Relaxed structures: Fd-3m C(111) on R-3m Bi2Te2Se(0001)

3 cells of C(111) on 1 of Bi2Te2Se(0001), with [11-2] along [1-210]; the film is strained by −1.2% and −1.2% in the plane and +0.2% along its normal. The learned potential PET-MAD placed the film on the substrate, for up to three pairs of terminations. DFT then relaxed up to 6 Å on each side of the interface, with the rest of the substrate held and the rest of the film rigid, and the same atoms of each slab alone.

The strained slab of Fd-3m C(111) alone (C42H3), relaxed in r2SCAN+rVV10:
45
Lattice="4.3063 0 0 -2.1532 3.7294 0 0 0 28" pbc="T T F"
C 1.341 2.094 6.95
C 2.073 0.917 7.077
C -0.045 2.139 7.076
C 3.512 0.949 7.545
C -0.737 3.401 7.543
C 2.015 3.262 7.604
C 1.618 0.015 9.168
C -0.597 1.294 9.168
C 1.666 2.658 9.155
C 0.895 1.321 9.576
C 3.039 0.072 9.708
C -1.259 2.554 9.708
C 3.045 0.072 11.224
C 0.891 1.315 11.224
C -1.262 2.558 11.224
C 0.174 0.072 11.739
C 2.327 1.315 11.739
C 0.174 2.558 11.739
C 0.174 0.072 13.284
C 2.327 1.315 13.284
C 0.174 2.558 13.284
C 1.609 0.072 13.799
C -0.544 1.315 13.799
C 1.609 2.558 13.799
C 1.609 0.072 15.344
C -0.544 1.315 15.344
C 1.609 2.558 15.344
C 3.045 0.072 15.858
C 0.891 1.315 15.858
C -1.262 2.558 15.858
C 3.045 0.071 17.397
C 0.892 1.315 17.397
C -1.261 2.558 17.397
C 0.174 0.071 17.911
C 2.327 1.315 17.911
C 0.174 2.558 17.911
C 0.175 0.071 19.454
C 2.328 1.315 19.454
C 0.175 2.558 19.454
C 1.61 0.071 19.94
C -0.543 1.315 19.94
C 1.61 2.558 19.94
H 1.611 0.072 21.04
H -0.542 1.315 21.04
H 1.611 2.558 21.04
